Relaxed structures: YOBr on PtSe2

In the stack, the two sheets are strained by up to about 3% to share a cell.

The stack (Br20O20Pt12Se24Y20), relaxed in r2SCAN+rVV10:
96
Lattice="7.5085 0 0 0 19.1303 0 0 0 25.7588" pbc="T T F"
Se 0 2.138 7.017
Se 3.754 2.138 7.017
Se 1.878 5.327 7.019
Se 5.632 5.327 7.019
Se -0.001 8.515 7.019
Se 3.754 8.515 7.019
Se 1.878 11.702 7.015
Se 5.632 11.702 7.015
Se 3.753 14.893 7.01
Se 7.508 14.893 7.01
Se 1.878 18.082 7.016
Se 5.632 18.082 7.016
Pt 0 0 8.327
Pt 3.755 0 8.327
Pt 1.877 3.187 8.329
Pt 5.631 3.187 8.329
Pt 0 6.377 8.332
Pt 3.755 6.377 8.332
Pt 1.877 9.566 8.329
Pt 5.631 9.566 8.329
Pt 0.001 12.755 8.322
Pt 3.755 12.755 8.322
Pt 1.877 15.941 8.319
Pt 5.631 15.941 8.319
Se 1.88 1.046 9.642
Se 5.634 1.046 9.642
Se 3.753 4.237 9.64
Se 7.507 4.237 9.64
Se 1.879 7.427 9.647
Se 5.633 7.427 9.647
Se 3.752 10.623 9.631
Se 7.506 10.623 9.631
Se 1.881 13.804 9.635
Se 5.635 13.804 9.635
Se 3.751 16.987 9.623
Se 7.505 16.987 9.623
Br 0.307 2.085 13.162
Br 4.061 2.085 13.162
Br 0.309 5.912 13.164
Br 4.063 5.912 13.164
Br 0.314 9.727 13.177
Br 4.068 9.727 13.177
Br 0.304 13.56 13.164
Br 4.058 13.56 13.164
Br 0.316 17.393 13.186
Br 4.07 17.393 13.186
Y 2.187 0.171 14.826
Y 5.941 0.171 14.826
Y 2.187 3.997 14.823
Y 5.942 3.997 14.823
Y 2.187 7.821 14.824
Y 5.941 7.821 14.824
Y 2.187 11.648 14.826
Y 5.942 11.648 14.826
Y 2.187 15.474 14.827
Y 5.941 15.474 14.827
O 0.31 0.171 15.98
O 4.064 0.171 15.98
O 2.187 2.084 15.957
O 5.941 2.084 15.957
O 0.31 3.996 15.978
O 4.064 3.996 15.978
O 2.187 5.909 15.957
O 5.942 5.909 15.957
O 0.31 7.821 15.98
O 4.064 7.821 15.98
O 2.188 9.736 15.958
O 5.942 9.736 15.958
O 0.31 11.648 15.979
O 4.064 11.648 15.979
O 2.187 13.561 15.958
O 5.941 13.561 15.958
O 0.31 15.473 15.979
O 4.064 15.473 15.979
O 2.188 17.387 15.959
O 5.942 17.387 15.959
Y 0.31 2.083 17.112
Y 4.064 2.083 17.112
Y 0.31 5.909 17.112
Y 4.064 5.909 17.112
Y 0.31 9.734 17.112
Y 4.064 9.734 17.112
Y 0.31 13.561 17.113
Y 4.064 13.561 17.113
Y 0.31 17.388 17.112
Y 4.064 17.388 17.112
Br 2.187 0.17 18.77
Br 5.941 0.17 18.77
Br 2.187 3.996 18.77
Br 5.941 3.996 18.77
Br 2.187 7.822 18.77
Br 5.941 7.822 18.77
Br 2.187 11.649 18.77
Br 5.941 11.649 18.77
Br 2.187 15.474 18.77
Br 5.941 15.474 18.77
